Relaxed structures from a DFT study of an N vacancy near the interface of Si3N4 on the polar faces of GaN

They can include metastable forms and reference structures, such as a clean host or a free molecule. Learned potentials proposed many of the starting structures, and made any amorphous part.

A periodic cell (Ga75H21N145Si50, net moment 1 μB), relaxed in r2SCAN:
291
Lattice="11.4786 0 0 -0.4415 11.4701 0 -0.2932 -0.2245 23.9293" pbc="T T T"
H 7.198 10.342 0.032
N 10.185 1.211 0.469
N 0.016 6.602 0.557
N 9.178 4.386 0.666
N 7.001 1.963 0.798
N 6.145 4.99 0.754
N 3.055 5.764 0.848
N 2.172 8.844 0.827
N 10.547 9.623 0.782
N 4.341 11.072 0.824
N 1.701 0.419 0.854
N 3.839 2.701 0.878
N 0.753 3.537 0.872
N 8.308 7.351 0.922
N 5.267 8.07 0.879
N 7.425 10.403 1.015
Ga 8.748 2.489 1.249
Ga 9.241 10.962 1.319
Ga 0.412 1.654 1.392
Ga 5.701 3.176 1.403
Ga 10.938 4.857 1.423
Ga 4.751 6.255 1.401
Ga 1.78 7.015 1.354
Ga 10.132 7.834 1.351
Ga 0.846 10.17 1.384
Ga 6.553 0.281 1.48
Ga 3.385 0.885 1.473
Ga 2.578 4.08 1.471
Ga 7.854 5.559 1.452
Ga 7.002 8.612 1.545
Ga 3.921 9.32 1.498
N 8.794 2.522 3.265
N 10.957 4.842 3.338
N 1.687 7.097 3.337
N 10.1 7.858 3.308
N 9.218 10.949 3.293
N 6.538 0.217 3.416
N 3.474 0.96 3.413
N 0.353 1.751 3.351
N 5.655 3.28 3.361
N 2.563 4.018 3.407
N 7.873 5.562 3.373
N 4.81 6.329 3.369
N 6.998 8.623 3.449
N 3.908 9.37 3.409
N 0.811 10.13 3.355
Ga 1.678 0.461 3.981
Ga 10.082 1.252 3.985
Ga 7.012 2.022 3.96
Ga 3.901 2.757 4.016
Ga 0.797 3.528 3.997
Ga 9.204 4.283 3.985
Ga 6.099 5.049 4.016
Ga 3.022 5.821 3.976
Ga -0.058 6.613 4.005
Ga 8.345 7.348 4.01
Ga 5.229 8.092 4.05
Ga 2.118 8.869 4.009
Ga 10.525 9.659 3.966
Ga 7.455 10.436 3.999
Ga 4.345 11.168 4.047
N 1.671 0.497 5.94
N 10.072 1.264 5.942
N 6.998 2.032 5.925
N 0.798 3.556 5.948
N 9.204 4.312 5.935
N 3.017 5.838 5.934
N -0.077 6.612 5.948
N 10.511 9.679 5.92
N 7.443 10.442 5.943
N 3.894 2.792 5.961
N 6.105 5.071 5.959
N 8.331 7.374 5.95
N 5.222 8.122 5.979
N 2.123 8.903 5.951
N 4.337 11.194 5.981
Ga 6.556 0.249 6.574
Ga 3.437 1.012 6.576
Ga 0.358 1.777 6.595
Ga 8.749 2.534 6.586
Ga 5.661 3.284 6.589
Ga 2.566 4.065 6.597
Ga 10.966 4.827 6.594
Ga 7.872 5.589 6.563
Ga 4.771 6.336 6.601
Ga 1.703 7.112 6.573
Ga 10.093 7.906 6.582
Ga 6.994 8.658 6.571
Ga 3.891 9.405 6.587
Ga 0.797 10.186 6.581
Ga 9.198 10.953 6.587
N 6.545 0.259 8.524
N 3.429 1.045 8.509
N 8.738 2.562 8.54
N 5.65 3.295 8.543
N 7.861 5.617 8.505
N 1.704 7.124 8.505
N 10.096 7.943 8.529
N 6.984 8.677 8.515
N 3.891 9.416 8.515
N 0.795 10.208 8.534
N 9.183 10.98 8.54
N 0.349 1.806 8.556
N 2.556 4.082 8.56
N 10.966 4.849 8.552
N 4.766 6.343 8.551
Ga 9.183 4.357 9.137
Ga -0.055 6.657 9.138
Ga 8.322 7.408 9.108
Ga 5.214 8.142 9.148
Ga 2.124 8.907 9.149
Ga 4.302 11.223 9.109
Ga 1.687 0.526 9.176
Ga 10.063 1.292 9.182
Ga 6.975 2.033 9.183
Ga 3.875 2.808 9.202
Ga 0.812 3.575 9.235
Ga 6.106 5.075 9.156
Ga 2.994 5.862 9.218
Ga 10.513 9.738 9.204
Ga 7.417 10.456 9.168
N 8.349 7.435 11.035
N 4.261 11.252 11.007
N 1.679 0.555 11.11
N 10.033 1.329 11.134
N 9.168 4.412 11.087
N 6.124 5.054 11.118
N -0.049 6.692 11.067
N 5.229 8.118 11.086
N 2.107 8.902 11.062
N 7.39 10.466 11.139
N 6.98 2.033 11.157
N 3.865 2.844 11.159
N 0.798 3.606 11.245
N 2.98 5.885 11.183
N 10.482 9.814 11.198
Ga 6.426 0.226 11.696
Ga 8.741 2.631 11.731
Ga 5.636 3.268 11.749
Ga 10.938 4.94 11.661
Ga 7.849 5.702 11.669
Ga 4.766 6.352 11.725
Ga 10.117 7.977 11.67
Ga 6.971 8.66 11.691
Ga 0.862 10.226 11.729
Ga 3.436 1.026 11.813
Ga 0.342 1.775 11.811
Ga 1.682 7.185 11.848
Ga 3.888 9.451 11.753
Ga 9.091 11.07 11.815
Ga 2.58 4.123 11.928
H 3.583 1.131 13.39
H 0.252 1.535 13.358
N 6.091 0.067 13.539
N 1.301 10.093 13.544
N 8.851 3.028 13.61
N 10.666 5.263 13.597
N 5.094 5.996 13.586
N 10.127 7.921 13.586
N 7.125 8.316 13.556
N 2.935 4.282 13.821
N 7.955 5.962 13.831
N 1.349 7.266 13.804
N 9.004 0.046 13.908
N 5.545 3.087 13.913
H -0.174 4.554 14.025
H 6.527 3.331 14.1
Si 9.044 4.644 14.174
Si 6.329 6.901 14.242
Si 8.601 7.689 14.163
Si -0.218 6.84 14.299
H 3.963 9.747 14.303
H 0.468 2.703 14.449
Si 4.54 4.576 14.361
Si 1.885 8.744 14.502
H 9.309 11.026 14.468
Si 5.626 1.332 14.637
N 3.609 8.829 14.576
Si 6.945 11.18 14.589
Si 8.824 1.734 14.75
Si 0.693 10.748 14.923
N 0.528 3.478 15.117
N 7.263 1.361 15.335
Si 2.158 3.961 15.309
N 1.517 0.786 15.609
N 10.56 10.729 15.608
N 9.175 4.343 15.818
N 5.942 7.496 15.812
N 4.655 0.452 15.935
N 10.112 1.843 15.949
N 8.597 8.01 15.86
N 6.547 10.139 15.866
N 3.295 2.793 15.968
N -0.411 6.695 16.034
Si 4.313 8.133 15.957
N 1.199 9.42 16.017
N 4.692 4.894 16.093
Si 10.618 3.466 16.17
Si 3.04 1.176 16.331
Si -0.116 0.763 16.379
N 1.999 5.347 16.387
Si 7.091 8.602 16.439
H 9.069 5.11 16.472
Si 3.536 6.118 16.674
Si 9.84 7.529 16.929
Si 5.262 10.777 16.899
Si -0.151 9.94 16.991
H 6.317 2.161 17.061
Si 4.411 3.486 17.09
Si 0.536 5.721 17.194
N 4.346 9.271 17.341
N -0.371 4.171 17.616
N 5.609 2.425 17.753
H 6.758 6.019 17.863
N 10.48 8.83 17.885
N 0.084 0.119 17.983
N 2.673 1.243 17.999
N 6.852 0.079 18.139
N 9.351 6.384 18.096
N 7.225 8.815 18.138
H 2.052 0.514 18.332
N 3.869 6.603 18.32
N 3.393 3.96 18.381
H 8.878 1.936 18.556
N 0.592 6.666 18.653
Si 3.815 8.303 18.743
Si 7.875 5.939 18.816
Si 7.492 10.399 18.86
N 9.759 2.081 19.048
Si 2.641 2.589 19.043
Si 10.047 3.793 19.02
Si 5.931 1.251 19.099
N 8.31 4.334 19.291
Si 10.54 0.579 19.397
Si 3.867 5.249 19.422
Si 10.54 6.422 19.385
N 9.118 10.625 19.427
N 2.298 8.599 19.584
Si 10.23 9.23 19.563
Si 6.593 8.226 19.667
N 5.001 -0.051 19.924
N 1.203 2.844 19.995
N 4.93 8.378 20.004
N 5.38 4.643 20.136
N 10.842 4.868 20.089
Si 1.604 7.055 20.057
N 3.741 2.22 20.28
N 2.391 5.522 20.338
N 7.436 6.865 20.254
N 9.892 7.728 20.28
N 6.829 9.841 20.343
N 6.454 2.302 20.407
Si 7.086 3.915 20.398
N 2.167 0.192 20.581
N 0.075 9.747 20.585
Si 0.989 4.461 20.652
Si 1.823 9.928 20.663
Si 4.973 9.931 20.819
Si 3.78 0.628 20.88
Si 4.954 3.137 20.884
Si 1.154 1.466 21.131
H -0.303 10.54 21.12
N 11.032 0.811 21.182
Si 8.701 7.349 21.46
H 0.195 8.137 21.533
N 0.686 7.244 21.612
N 3.277 9.927 21.727
Si 7.393 10.096 21.954
N 7.352 4.242 22.132
N 8.436 0.269 22.174
N 0.687 4.735 22.355
N 9.517 5.981 22.354
N 8.272 8.711 22.355
N 5.657 10.213 22.434
H 7.619 0.8 22.494
N 4.131 0.916 22.536
Si 9.851 1.206 22.519
N 10.113 2.963 22.525
N 4.569 3.559 22.491
H 5.488 6.078 22.496
N 1.684 2.241 22.587
Si -0.204 6.161 22.684
Si 8.955 4.342 22.814
Si 5.799 4.702 22.935
Si 4.141 10.821 23.019
Si 3.433 2.366 23.093
Si 0.362 3.271 23.09
H 1.941 8.621 23.735
H 10.173 9.377 23.691
H 7.974 7.287 23.84
H 5.003 7.896 23.788

A periodic cell (Ga75H21N145Si50, net moment 1 μB), relaxed in r2SCAN:
291
Lattice="11.4786 0 0 -0.4415 11.4701 0 -0.2932 -0.2245 23.9293" pbc="T T T"
H 7.196 10.336 0.03
N 10.171 1.221 0.462
N -0.005 6.613 0.561
N 9.162 4.398 0.67
N 1.689 0.425 0.85
N 6.986 1.97 0.798
N 6.127 4.999 0.769
N 2.159 8.851 0.828
N 10.536 9.631 0.783
N 4.322 11.086 0.825
N 3.817 2.712 0.886
N 0.736 3.549 0.872
N 3.04 5.771 0.851
N 8.294 7.359 0.926
N 5.254 8.079 0.884
N 7.413 10.409 1.014
Ga 8.735 2.495 1.248
Ga 9.23 10.969 1.318
Ga 0.4 1.661 1.387
Ga 5.685 3.18 1.407
Ga 10.922 4.866 1.428
Ga 4.734 6.264 1.411
Ga 1.764 7.023 1.354
Ga 10.118 7.843 1.356
Ga 0.835 10.178 1.387
Ga 6.54 0.286 1.477
Ga 3.369 0.894 1.479
Ga 2.561 4.089 1.479
Ga 7.84 5.566 1.46
Ga 6.989 8.619 1.55
Ga 3.908 9.33 1.499
N 8.789 2.516 3.265
N 10.952 4.839 3.341
N 1.681 7.096 3.338
N 10.095 7.857 3.31
N 9.213 10.946 3.293
N 6.532 0.212 3.415
N 3.467 0.956 3.418
N 0.35 1.746 3.351
N 5.648 3.273 3.365
N 2.557 4.016 3.413
N 7.868 5.559 3.378
N 4.802 6.327 3.376
N 3.902 9.37 3.412
N 0.807 10.13 3.358
N 6.992 8.622 3.454
Ga 1.675 0.456 3.992
Ga 10.079 1.246 3.987
Ga 7.007 2.015 3.962
Ga 3.894 2.75 4.023
Ga 0.791 3.522 4
Ga 9.2 4.277 3.986
Ga 6.093 5.043 4.015
Ga 3.013 5.819 3.98
Ga -0.063 6.61 4.008
Ga 8.341 7.346 4.011
Ga 2.112 8.867 4.013
Ga 10.522 9.657 3.97
Ga 7.451 10.435 4.002
Ga 5.223 8.091 4.052
Ga 4.34 11.166 4.052
N 10.08 1.246 5.944
N 7.001 2.013 5.927
N 0.801 3.538 5.949
N 9.209 4.295 5.933
N 3.014 5.824 5.937
N -0.074 6.6 5.948
N 8.336 7.362 5.948
N 10.517 9.666 5.923
N 7.446 10.434 5.948
N 1.68 0.479 5.955
N 3.896 2.771 5.968
N 6.107 5.054 5.954
N 5.223 8.112 5.982
N 2.123 8.891 5.956
N 4.34 11.181 5.986
Ga 6.555 0.233 6.587
Ga 3.445 0.993 6.599
Ga 0.366 1.76 6.603
Ga 8.755 2.515 6.584
Ga 5.665 3.267 6.588
Ga 2.569 4.047 6.598
Ga 10.972 4.813 6.593
Ga 7.876 5.573 6.556
Ga 4.773 6.317 6.591
Ga 1.702 7.1 6.577
Ga 10.098 7.894 6.586
Ga 7.001 8.646 6.564
Ga 3.89 9.394 6.59
Ga 0.8 10.169 6.599
Ga 9.207 10.934 6.594
N 6.543 0.234 8.544
N 3.45 1.011 8.542
N 8.753 2.528 8.534
N 5.661 3.268 8.536
N 10.987 4.828 8.546
N 7.874 5.59 8.49
N 4.774 6.311 8.535
N 1.707 7.107 8.51
N 10.108 7.926 8.529
N 7.001 8.658 8.503
N 3.894 9.395 8.52
N 9.204 10.945 8.547
N 0.371 1.776 8.562
N 2.571 4.052 8.556
N 0.806 10.178 8.559
Ga 9.201 4.33 9.125
Ga 6.122 5.047 9.144
Ga -0.054 6.638 9.148
Ga 8.337 7.378 9.101
Ga 5.232 8.112 9.102
Ga 1.701 0.495 9.204
Ga 10.083 1.259 9.179
Ga 6.988 2.015 9.184
Ga 3.893 2.787 9.214
Ga 0.828 3.548 9.237
Ga 2.996 5.835 9.203
Ga 2.135 8.88 9.165
Ga 10.527 9.705 9.242
Ga 7.434 10.437 9.167
Ga 4.313 11.183 9.153
N 9.202 4.371 11.049
N 8.357 7.398 11.011
N 5.252 8.081 11.021
N 1.707 0.51 11.14
N 10.068 1.278 11.12
N 6.139 5.021 11.093
N -0.05 6.683 11.075
N 2.148 8.861 11.095
N 7.414 10.449 11.136
N 4.272 11.156 11.084
N 6.995 2.011 11.155
N 3.894 2.809 11.171
N 0.828 3.57 11.24
N 2.979 5.854 11.158
N 10.523 9.772 11.254
Ga 10.964 4.91 11.648
Ga 7.01 8.625 11.634
Ga 6.459 0.21 11.71
Ga 8.783 2.594 11.695
Ga 7.871 5.651 11.701
Ga 4.788 6.296 11.656
Ga 10.088 7.938 11.737
Ga 3.921 9.337 11.688
Ga 3.456 1 11.844
Ga 0.361 1.744 11.819
Ga 5.664 3.261 11.768
Ga 0.912 10.186 11.797
Ga 9.118 11.036 11.837
Ga 2.604 4.099 11.936
Ga 1.677 7.14 11.856
H 3.601 1.157 13.411
H 0.292 1.503 13.366
N 9.013 2.952 13.546
N 5.016 6.178 13.549
N 7.045 8.323 13.511
N 6.122 0.143 13.559
N 10.803 5.228 13.582
N 8.077 5.765 13.623
N 9.964 7.843 13.644
N 4.231 8.886 13.578
N 1.517 10.081 13.604
N 2.963 4.343 13.826
N 1.318 7.302 13.805
N 9.031 0.032 13.923
N 5.591 3.214 13.922
H 4.493 9.822 13.921
H -0.003 4.564 14.003
Si 5.524 7.722 14.036
H 6.565 3.488 14.111
Si 9.167 4.578 14.074
Si 8.374 7.417 14.13
Si 4.568 4.747 14.348
Si -0.273 6.855 14.294
H 0.534 2.684 14.479
H 9.329 10.989 14.469
Si 5.692 1.439 14.646
Si 1.978 8.684 14.585
Si 6.974 11.241 14.615
Si 8.904 1.736 14.731
Si 0.811 10.737 14.948
N 0.589 3.449 15.155
N 7.324 1.434 15.331
Si 2.192 4.006 15.311
N 1.586 0.79 15.611
N 10.643 10.722 15.553
N 9.214 4.296 15.739
N 5.537 7.824 15.75
N 4.694 0.537 15.932
N 8.35 7.802 15.854
N 6.569 10.225 15.901
N 10.168 1.828 15.952
N 3.334 2.858 15.976
N 10.999 6.718 16.028
N 4.66 5.018 16.102
Si 3.919 8.362 16.071
N 1.23 9.413 16.07
Si 10.652 3.461 16.165
Si 3.081 1.242 16.336
Si -0.057 0.757 16.352
H 9.027 5.062 16.371
N 1.961 5.394 16.393
Si 6.929 8.607 16.405
Si 3.475 6.173 16.721
Si 9.702 7.507 16.882
Si 5.257 10.875 16.913
Si -0.187 9.929 16.982
H 6.339 2.253 17.092
Si 4.423 3.576 17.093
Si 0.48 5.764 17.186
N 4.164 9.471 17.417
N 11.083 4.205 17.614
N 5.617 2.512 17.77
N 10.355 8.84 17.818
H 6.706 6.033 17.855
N 0.077 0.101 17.961
N 2.672 1.308 17.994
N 9.301 6.383 18.098
N 7.102 8.842 18.113
N 6.825 0.146 18.153
H 2.079 0.558 18.329
N 3.843 6.68 18.345
N 3.387 4.027 18.385
H 8.891 1.956 18.466
N 0.543 6.713 18.65
Si 7.825 5.952 18.812
Si 3.75 8.382 18.791
Si 7.441 10.425 18.839
N 9.741 2.102 19.011
Si 2.629 2.65 19.04
Si 10.015 3.821 19.006
Si 5.904 1.312 19.119
N 8.271 4.352 19.3
Si 10.513 0.595 19.362
Si 3.842 5.308 19.446
Si 10.49 6.449 19.373
N 9.073 10.65 19.388
Si 10.172 9.247 19.519
N 2.237 8.636 19.608
Si 6.538 8.254 19.665
N 4.978 0.002 19.935
N 1.182 2.888 19.986
N 4.881 8.426 20.028
N 10.804 4.897 20.084
Si 1.545 7.092 20.064
N 5.348 4.69 20.162
N 7.388 6.894 20.245
N 3.713 2.263 20.285
N 2.349 5.568 20.338
N 9.843 7.756 20.265
N 6.798 9.87 20.333
N 6.419 2.345 20.435
Si 7.058 3.95 20.419
N 0.02 9.783 20.541
N 2.132 0.231 20.57
Si 0.951 4.497 20.648
Si 1.767 9.971 20.667
Si 4.943 9.985 20.823
Si 3.746 0.664 20.885
Si 4.919 3.181 20.902
Si 1.12 1.506 21.114
H -0.372 10.574 21.07
N 10.998 0.846 21.155
Si 8.659 7.377 21.453
H 0.13 8.166 21.532
N 0.634 7.281 21.618
N 3.237 9.976 21.725
Si 7.361 10.125 21.945
N 7.323 4.273 22.148
N 8.409 0.295 22.167
N 0.653 4.763 22.352
N 9.482 6.01 22.355
N 8.232 8.737 22.35
N 5.628 10.251 22.432
H 7.596 0.825 22.498
N 4.1 0.95 22.541
Si 9.827 1.229 22.506
N 10.087 2.986 22.524
N 4.532 3.595 22.507
H 5.464 6.108 22.524
N 1.651 2.267 22.58
Si -0.241 6.187 22.687
Si 8.93 4.366 22.82
Si 5.772 4.728 22.953
Si 4.109 10.853 23.021
Si 3.4 2.393 23.101
Si 0.335 3.297 23.089
H 1.927 8.629 23.736
H 10.166 9.385 23.691
H 7.96 7.287 23.844
H 4.991 7.899 23.794

A periodic cell (Ga75H21N145Si50, charge +1), relaxed in HSE06:
291
Lattice="11.4786 0 0 -0.4415 11.4701 0 -0.2932 -0.2245 23.9293" pbc="T T T"
H 7.202 10.336 0.036
N 10.187 1.211 0.471
N 0.016 6.604 0.553
N 9.181 4.388 0.663
N 7.003 1.962 0.829
N 6.147 4.99 0.754
N 2.173 8.846 0.843
N 10.549 9.625 0.798
N 4.344 11.068 0.817
N 1.704 0.419 0.885
N 3.842 2.701 0.876
N 0.757 3.537 0.87
N 3.056 5.765 0.882
N 8.311 7.355 0.928
N 5.27 8.071 0.896
N 7.426 10.4 1.018
Ga 8.752 2.49 1.247
Ga 9.24 10.962 1.323
Ga 0.414 1.658 1.393
Ga 5.701 3.179 1.405
Ga 10.942 4.858 1.416
Ga 7.857 5.56 1.449
Ga 4.756 6.255 1.409
Ga 1.777 7.017 1.361
Ga 10.134 7.834 1.356
Ga 0.847 10.17 1.4
Ga 6.553 0.275 1.484
Ga 3.394 0.886 1.473
Ga 2.579 4.074 1.474
Ga 3.923 9.322 1.506
Ga 7.005 8.612 1.556
N 8.797 2.522 3.271
N 10.959 4.842 3.337
N 10.101 7.856 3.318
N 9.216 10.948 3.303
N 6.538 0.212 3.427
N 3.48 0.958 3.421
N 0.353 1.751 3.358
N 5.656 3.281 3.37
N 2.564 4.015 3.415
N 7.874 5.562 3.376
N 4.814 6.329 3.384
N 1.687 7.098 3.351
N 3.909 9.37 3.423
N 0.812 10.128 3.374
N 6.999 8.623 3.464
Ga 1.681 0.462 3.978
Ga 10.082 1.252 3.985
Ga 7.013 2.021 3.954
Ga 3.902 2.755 4.019
Ga 0.796 3.528 3.995
Ga 9.206 4.283 3.981
Ga 6.101 5.048 4.018
Ga 3.023 5.819 3.973
Ga -0.058 6.61 4.007
Ga 8.346 7.346 4.012
Ga 2.12 8.868 4.018
Ga 10.524 9.658 3.97
Ga 7.455 10.435 4.005
Ga 5.229 8.092 4.059
Ga 4.346 11.166 4.056
N 10.071 1.261 5.947
N 6.997 2.027 5.931
N 9.203 4.31 5.938
N 3.018 5.836 5.944
N 10.51 9.677 5.931
N 1.673 0.495 5.95
N 3.894 2.788 5.971
N 0.797 3.554 5.952
N 6.105 5.069 5.968
N -0.077 6.609 5.956
N 8.33 7.372 5.96
N 5.22 8.122 5.999
N 2.125 8.9 5.971
N 7.44 10.438 5.959
N 4.337 11.188 6
Ga 6.556 0.248 6.577
Ga 3.438 1.01 6.578
Ga 0.357 1.776 6.59
Ga 8.749 2.532 6.581
Ga 5.662 3.281 6.587
Ga 2.565 4.062 6.593
Ga 10.964 4.823 6.59
Ga 7.873 5.584 6.562
Ga 4.771 6.331 6.602
Ga 1.701 7.105 6.571
Ga 10.093 7.903 6.581
Ga 6.995 8.654 6.574
Ga 3.891 9.402 6.598
Ga 0.795 10.185 6.579
Ga 9.198 10.952 6.587
N 6.54 0.256 8.543
N 3.433 1.039 8.525
N 8.737 2.559 8.542
N 5.65 3.292 8.547
N 7.861 5.612 8.509
N 1.7 7.118 8.515
N 10.094 7.939 8.534
N 6.982 8.671 8.533
N 0.791 10.201 8.547
N 9.179 10.976 8.545
N 0.349 1.802 8.557
N 2.556 4.08 8.563
N 10.964 4.843 8.554
N 4.769 6.34 8.568
N 3.889 9.411 8.556
Ga 9.183 4.352 9.136
Ga -0.063 6.646 9.134
Ga 8.326 7.398 9.107
Ga 5.226 8.126 9.139
Ga 2.101 8.896 9.131
Ga 4.306 11.232 9.106
Ga 1.683 0.526 9.173
Ga 10.062 1.29 9.177
Ga 6.978 2.036 9.182
Ga 3.875 2.811 9.2
Ga 0.811 3.572 9.23
Ga 6.111 5.066 9.156
Ga 2.992 5.854 9.219
Ga 10.502 9.733 9.201
Ga 7.419 10.455 9.171
N 8.34 7.429 11.034
N 1.679 0.551 11.106
N 10.03 1.326 11.131
N 9.167 4.409 11.089
N 6.125 5.054 11.12
N -0.052 6.69 11.065
N 5.212 8.128 11.139
N 2.111 8.891 11.091
N 7.389 10.461 11.146
N 4.256 11.219 11.052
N 6.974 2.028 11.159
N 3.869 2.833 11.16
N 0.8 3.605 11.241
N 2.981 5.881 11.186
N 10.478 9.806 11.199
Ga 3.873 9.423 11.48
Ga 6.447 0.231 11.715
Ga 8.742 2.628 11.732
Ga 10.937 4.933 11.662
Ga 7.852 5.695 11.679
Ga 4.762 6.321 11.743
Ga 10.11 7.968 11.673
Ga 6.994 8.66 11.707
Ga 0.839 10.238 11.736
Ga 3.417 1.036 11.825
Ga 0.336 1.778 11.802
Ga 5.635 3.266 11.758
Ga 9.094 11.072 11.819
Ga 2.579 4.112 11.93
Ga 1.667 7.153 11.859
H 3.583 1.119 13.401
H 0.256 1.521 13.353
N 6.08 0.044 13.545
N 1.328 10.113 13.531
N 8.853 3.027 13.606
N 10.677 5.258 13.598
N 5.104 5.976 13.592
N 10.129 7.909 13.584
N 7.132 8.295 13.557
N 2.936 4.282 13.818
N 7.964 5.952 13.828
N 1.349 7.276 13.797
N 9.007 0.046 13.905
N 5.545 3.072 13.91
H -0.168 4.551 14.032
H 6.524 3.314 14.102
Si 9.058 4.639 14.175
Si 6.345 6.878 14.244
Si 8.607 7.674 14.169
Si -0.215 6.838 14.303
Si 4.539 4.557 14.37
H 3.92 9.836 14.384
H 0.482 2.695 14.464
Si 1.889 8.755 14.483
N 3.636 8.857 14.464
H 9.313 11.03 14.466
Si 5.626 1.325 14.642
Si 6.95 11.181 14.591
Si 8.833 1.735 14.748
Si 0.715 10.761 14.916
N 0.536 3.476 15.118
N 7.267 1.356 15.319
Si 2.164 3.966 15.313
N 1.53 0.793 15.607
N 10.583 10.731 15.588
N 9.184 4.336 15.815
N 5.94 7.492 15.796
N 4.659 0.453 15.927
N 10.124 1.842 15.939
N 8.595 7.996 15.859
Si 4.314 8.14 15.899
N 6.553 10.135 15.858
N 3.309 2.8 15.955
N -0.408 6.695 16.029
N 1.222 9.431 15.993
N 4.694 4.896 16.091
Si 10.626 3.466 16.17
Si 3.049 1.188 16.334
Si -0.103 0.763 16.37
N 2 5.353 16.379
Si 7.089 8.597 16.432
H 9.077 5.098 16.475
Si 3.538 6.121 16.66
Si 9.845 7.526 16.929
Si 5.272 10.776 16.893
Si -0.141 9.945 16.979
H 6.31 2.155 17.057
Si 4.41 3.49 17.093
Si 0.535 5.72 17.194
N 4.334 9.269 17.288
N -0.368 4.178 17.613
N 5.601 2.419 17.744
H 6.77 6.026 17.861
N 10.492 8.831 17.868
N 0.095 0.108 17.967
N 2.67 1.259 17.993
N 6.841 0.078 18.129
N 9.363 6.381 18.094
N 7.225 8.82 18.127
H 2.045 0.533 18.322
N 3.869 6.608 18.299
N 3.395 3.966 18.378
H 8.889 1.942 18.567
N 0.596 6.67 18.645
Si 3.816 8.309 18.712
Si 7.886 5.944 18.818
Si 7.491 10.403 18.849
N 9.781 2.087 19.031
Si 2.648 2.595 19.048
Si 10.056 3.801 19.02
Si 5.921 1.257 19.095
N 8.32 4.339 19.294
Si 10.551 0.58 19.391
Si 3.872 5.257 19.413
Si 10.548 6.429 19.386
N 9.122 10.631 19.404
Si 10.234 9.236 19.545
N 2.305 8.603 19.567
Si 6.598 8.232 19.656
N 5.005 -0.042 19.916
N 1.21 2.854 19.995
Si 1.609 7.059 20.044
N 4.934 8.399 19.966
N 5.38 4.648 20.135
N 10.852 4.875 20.087
N 7.44 6.871 20.247
N 3.747 2.219 20.279
N 2.398 5.532 20.329
N 9.891 7.739 20.269
N 6.836 9.845 20.334
N 6.456 2.312 20.395
Si 7.087 3.924 20.395
N 2.168 0.198 20.567
N 0.082 9.755 20.558
Si 1.829 9.935 20.639
Si 0.998 4.471 20.651
Si 4.975 9.941 20.803
Si 3.782 0.622 20.881
Si 4.958 3.139 20.882
Si 1.161 1.474 21.125
H -0.293 10.544 21.097
N 11.039 0.814 21.176
Si 8.702 7.355 21.453
H 0.184 8.131 21.503
N 0.68 7.243 21.59
N 3.286 9.949 21.7
Si 7.397 10.094 21.947
N 7.355 4.243 22.128
N 8.447 0.262 22.174
N 9.519 5.984 22.347
N 0.693 4.738 22.353
N 8.268 8.709 22.352
N 5.66 10.213 22.419
H 7.626 0.801 22.462
N 4.132 0.916 22.535
Si 9.859 1.206 22.519
N 10.119 2.962 22.528
N 4.576 3.555 22.49
H 5.486 6.074 22.496
N 1.687 2.242 22.586
Si -0.204 6.161 22.673
Si 8.96 4.344 22.81
Si 5.803 4.699 22.932
Si 4.149 10.823 23.009
Si 3.436 2.366 23.089
Si 0.364 3.273 23.086
H 10.18 9.379 23.709
H 7.981 7.298 23.848
H 5.008 7.895 23.807
H 1.938 8.626 23.754
